Relaxed structures: P63/mmc Zn(0001) on P63/mmc Cd(0001)

9 cells of Zn(0001) on 7 of Cd(0001), with [2-1-10] along [5-4-10]; the film is strained by +0.0% and +0.0% in the plane and +0.0% along its normal. The learned potential PET-MAD placed the film on the substrate, for up to three pairs of terminations. DFT then relaxed up to 6 Å on each side of the interface, with the rest of the substrate held and the rest of the film rigid, and the same atoms of each slab alone.

The interface (Cd35Zn45), relaxed in r2SCAN+rVV10:
80
Lattice="-1.4905 7.7446 0 -5.9618 -5.1631 0 0 0 38.4" pbc="T T F"
Cd -5.966 -1.722 7.695
Cd -2.986 -1.722 7.695
Cd -4.476 0.86 7.695
Cd -1.495 0.86 7.695
Cd -5.966 3.441 7.695
Cd -2.985 3.441 7.695
Cd -1.495 6.023 7.695
Cd -5.965 -3.441 10.508
Cd -4.474 -0.859 10.508
Cd -1.493 -0.859 10.508
Cd -5.965 1.722 10.508
Cd -2.984 1.722 10.508
Cd -4.474 4.304 10.508
Cd -1.493 4.304 10.508
Cd -5.962 -1.721 13.23
Cd -2.981 -1.721 13.23
Cd -4.471 0.86 13.23
Cd -1.49 0.861 13.23
Cd -5.962 3.442 13.23
Cd -2.981 3.442 13.23
Cd -1.49 6.024 13.23
Cd -5.947 -3.437 15.947
Cd -4.459 -0.853 15.919
Cd -1.482 -0.852 15.932
Cd -5.951 1.724 15.943
Cd -2.967 1.722 15.908
Cd -4.466 4.309 15.911
Cd -1.476 4.31 15.902
Cd -3.001 3.447 18.59
Cd -5.979 -1.68 18.673
Cd -3.037 -1.735 18.685
Cd -4.466 0.864 18.682
Cd -1.494 0.885 18.682
Cd -5.992 3.407 18.706
Cd -1.559 6.037 18.677
Zn -4.592 -0.762 21.328
Zn -0.133 0.094 21.341
Zn -2.624 0.973 21.444
Zn -5.095 1.836 21.438
Zn -4.092 -3.331 21.498
Zn -2.107 -1.627 21.507
Zn -0.633 2.68 21.507
Zn -1.119 5.246 21.501
Zn -3.105 3.548 21.604
Zn -5.076 -2.18 23.776
Zn -3.107 -0.457 23.772
Zn -5.582 0.389 23.765
Zn -1.105 1.256 23.781
Zn -3.596 2.103 23.8
Zn -6.087 2.963 23.777
Zn -1.603 3.844 23.814
Zn -4.098 4.699 23.816
Zn -2.111 6.433 23.789
Zn -4.095 -3.34 26.064
Zn -2.108 -1.619 26.064
Zn -4.592 -0.758 26.064
Zn -0.121 0.102 26.064
Zn -2.605 0.963 26.064
Zn -5.089 1.823 26.064
Zn -0.618 2.684 26.064
Zn -3.102 3.544 26.064
Zn -1.114 5.265 26.064
Zn -5.096 -2.191 28.359
Zn -3.109 -0.47 28.359
Zn -5.593 0.39 28.359
Zn -1.122 1.251 28.359
Zn -3.606 2.111 28.359
Zn -6.09 2.972 28.359
Zn -1.618 3.832 28.359
Zn -4.102 4.693 28.359
Zn -2.115 6.414 28.359
Zn -4.101 -3.337 30.735
Zn -2.114 -1.616 30.735
Zn -4.598 -0.756 30.735
Zn -0.127 0.105 30.735
Zn -2.611 0.965 30.735
Zn -5.095 1.826 30.735
Zn -0.624 2.686 30.735
Zn -3.108 3.547 30.735
Zn -1.121 5.268 30.735

The strained slab of P63/mmc Zn(0001) alone (Zn45), relaxed in r2SCAN+rVV10:
45
Lattice="-1.4905 7.7446 0 -5.9618 -5.1631 0 0 0 22.4" pbc="T T F"
Zn -4.103 -3.335 6.479
Zn -2.116 -1.614 6.478
Zn -4.6 -0.753 6.479
Zn -0.128 0.107 6.48
Zn -2.612 0.968 6.48
Zn -5.096 1.828 6.479
Zn -0.625 2.689 6.479
Zn -3.109 3.549 6.48
Zn -1.122 5.27 6.479
Zn -5.092 -2.178 8.859
Zn -3.105 -0.457 8.858
Zn -5.589 0.404 8.861
Zn -1.117 1.264 8.86
Zn -3.602 2.125 8.859
Zn -6.086 2.985 8.859
Zn -1.614 3.846 8.858
Zn -4.098 4.706 8.86
Zn -2.111 6.427 8.858
Zn -4.097 -3.334 11.194
Zn -2.11 -1.613 11.194
Zn -4.594 -0.753 11.194
Zn -0.123 0.108 11.194
Zn -2.607 0.968 11.194
Zn -5.091 1.829 11.194
Zn -0.62 2.689 11.194
Zn -3.103 3.55 11.194
Zn -1.116 5.271 11.194
Zn -5.098 -2.186 13.489
Zn -3.111 -0.464 13.489
Zn -5.595 0.396 13.489
Zn -1.123 1.257 13.489
Zn -3.607 2.117 13.489
Zn -6.092 2.978 13.489
Zn -1.62 3.838 13.489
Zn -4.104 4.699 13.489
Zn -2.117 6.42 13.489
Zn -4.103 -3.331 15.866
Zn -2.116 -1.61 15.866
Zn -4.6 -0.75 15.866
Zn -0.129 0.111 15.866
Zn -2.613 0.971 15.866
Zn -5.097 1.832 15.866
Zn -0.625 2.692 15.866
Zn -3.11 3.553 15.866
Zn -1.122 5.274 15.866
